Relaxed crystal structures

AlTe (R3m), relaxed in r2SCAN+rVV10:
{"group": "R3m", "cell": {"a": 4.082, "c": 26.024}, "sites": [["Al", "3a", 0, 0, 0], ["Al", "3a", 0, 0, 0.0985], ["Te", "3a", 0, 0, 0.8138], ["Te", "3a", 0, 0, 0.618]]}

MoTeSe (R3m), relaxed in optB88-vdW:
{"group": "R3m", "cell": {"a": 3.456, "c": 20.422}, "sites": [["Mo", "3a", 0, 0, 0], ["Se", "3a", 0, 0, 0.2542], ["Te", "3a", 0, 0, 0.4251]]}

MoTeSe (R3m), relaxed in r2SCAN+rVV10:
{"group": "R3m", "cell": {"a": 3.426, "c": 20.349}, "sites": [["Mo", "3a", 0, 0, 0], ["Se", "3a", 0, 0, 0.2547], ["Te", "3a", 0, 0, 0.4245]]}

Mo4Te5Se3 (R3m), relaxed in r2SCAN+rVV10:
{"group": "R3m", "cell": {"a": 6.907, "c": 20.793}, "sites": [["Mo", "3a", 0, 0, 0], ["Mo", "9b", 0.5028, 0.4972, -0.0004], ["Te", "3a", 0, 0, 0.2464], ["Se", "9b", 0.5004, 0.4996, 0.2562], ["Te", "3a", 0, 0, 0.4197], ["Te", "9b", 0.4999, 0.5001, 0.4221]]}

Mo2Te3Se (Pm), relaxed in r2SCAN+rVV10:
{"group": "Pm", "cell": {"a": 6.03, "b": 3.484, "c": 7.302, "beta": 105.73}, "sites": [["Mo", "1a", 0.004, 0, 0], ["Mo", "1b", 0.4927, 0.5, 0.0009], ["Te", "1a", 0.4182, 0, 0.2639], ["Te", "1b", 0.9156, 0.5, 0.2563], ["Se", "1a", 0.258, 0, 0.7741], ["Te", "1b", 0.7466, 0.5, 0.744]]}

Mo4Te5Se3 (Cm), relaxed in r2SCAN+rVV10:
{"group": "Cm", "cell": {"a": 11.942, "b": 6.9, "c": 7.269, "beta": 104.72}, "sites": [["Mo", "2a", 0, 0, 0], ["Mo", "2a", 0.497, 0, 0.0011], ["Mo", "4b", 0.251, 0.2457, 0.0005], ["Se", "4b", 0.3812, 0.2504, 0.7741], ["Te", "2a", 0.1258, 0, 0.7349], ["Te", "2a", 0.6264, 0, 0.7443], ["Se", "2a", 0.2009, 0, 0.2261], ["Te", "2a", 0.7066, 0, 0.258], ["Te", "4b", 0.4573, 0.2505, 0.2649]]}

Mo4Te5Se3 (Pm), relaxed in r2SCAN+rVV10:
{"group": "Pm", "cell": {"a": 6.102, "b": 3.412, "c": 13.845, "beta": 89.53}, "sites": [["Mo", "1a", 0.0475, 0, 0], ["Mo", "1b", 0.9326, 0.5, 0.5153], ["Mo", "1a", 0.5604, 0, 0.5016], ["Mo", "1b", 0.4352, 0.5, 0.9885], ["Te", "1a", 0.1742, 0, 0.3968], ["Se", "1b", 0.8215, 0.5, 0.9002], ["Te", "1a", 0.3205, 0, 0.8454], ["Te", "1b", 0.6714, 0.5, 0.3586], ["Se", "1a", 0.6606, 0, 0.0903], ["Se", "1b", 0.3222, 0.5, 0.5987], ["Te", "1a", 0.8219, 0, 0.6591], ["Te", "1b", 0.1609, 0.5, 0.1425]]}

Mo4Te5Se3 (Pm), relaxed in r2SCAN+rVV10:
{"group": "Pm", "cell": {"a": 6.289, "b": 3.374, "c": 13.75, "beta": 90.39}, "sites": [["Mo", "1a", 0.0475, 0, 0], ["Mo", "1b", 1.0587, 0.5, 0.5108], ["Mo", "1a", 0.6987, 0, 0.4974], ["Mo", "1b", 0.4025, 0.5, 0.9855], ["Te", "1a", 0.3098, 0, 0.3943], ["Te", "1b", 0.7921, 0.5, 0.8821], ["Se", "1a", 0.3024, 0, 0.8591], ["Te", "1b", 0.7981, 0.5, 0.3536], ["Te", "1a", 0.6574, 0, 0.1022], ["Te", "1b", 0.4504, 0.5, 0.615], ["Se", "1a", 0.9608, 0, 0.6372], ["Se", "1b", 0.1495, 0.5, 0.1267]]}
